Relaxed structures: GeH on MgAl2Se4

In the stack, the two sheets are strained by up to about 3% to share a cell.

The stack (Al14Ge14H14Mg7Se28), relaxed in r2SCAN+rVV10:
77
Lattice="10.4117 0 0 -5.2058 9.0168 0 0 0 30.1461" pbc="T T F"
Se 0 0 7.034
Se 6.694 1.288 7.031
Se 2.974 2.575 7.031
Se -0.743 3.864 7.029
Se 5.949 5.153 7.031
Se 2.231 6.442 7.029
Se -1.489 7.728 7.029
Al 4.462 0.857 8.061
Al 0.744 2.148 8.059
Al 7.439 3.436 8.06
Al 3.716 4.724 8.06
Al 0 6.011 8.064
Al -3.718 7.299 8.059
Al 2.974 8.587 8.059
Se 4.46 0.868 10.353
Se 0.737 2.146 10.352
Se 7.43 3.429 10.353
Se 3.727 4.72 10.353
Se 0 6.011 10.357
Se -3.715 7.305 10.352
Se 2.979 8.581 10.352
Mg 0 0 11.787
Mg 6.698 1.262 11.786
Mg 2.949 2.588 11.787
Mg -0.763 3.849 11.784
Mg 5.971 5.166 11.786
Mg 2.256 6.431 11.784
Mg -1.491 7.755 11.784
Se 2.228 0.431 13.22
Se 8.925 1.713 13.219
Se 5.205 3.006 13.208
Se 1.476 4.296 13.221
Se -2.224 5.59 13.219
Se 4.466 6.873 13.22
Se 0.748 8.147 13.218
Al 2.23 0.426 15.513
Al 8.931 1.719 15.512
Al 5.203 3.007 15.501
Al 1.487 4.295 15.514
Al -2.232 5.582 15.512
Al 4.46 6.873 15.514
Al 0.744 8.154 15.511
Se 6.699 1.292 16.523
Se 2.973 2.568 16.538
Se -0.745 3.869 16.548
Se 5.94 5.154 16.538
Se -1.484 7.725 16.547
Se 0.002 0.001 16.554
Se 2.232 6.44 16.551
H 6.254 1.026 19.334
H -0.433 2.312 19.32
H 3.287 3.613 19.326
H 7.011 4.89 19.326
H 0.308 6.181 19.314
H 4.029 7.468 19.317
H -2.669 8.761 19.318
Ge 6.253 1.028 20.867
Ge -0.434 2.316 20.857
Ge 3.283 3.61 20.861
Ge 7.007 4.888 20.861
Ge 0.312 6.185 20.851
Ge 4.032 7.469 20.855
Ge -2.667 8.757 20.854
Ge 0.313 0.171 21.622
Ge 4.023 1.46 21.624
Ge 7.745 2.741 21.625
Ge 1.051 4.039 21.62
Ge 4.775 5.322 21.622
Ge -1.921 6.61 21.619
Ge 1.801 7.898 21.621
H 0.31 0.169 23.158
H 4.024 1.459 23.159
H 7.749 2.745 23.16
H 1.052 4.036 23.156
H 4.774 5.325 23.158
H -1.92 6.613 23.156
H 1.799 7.894 23.158
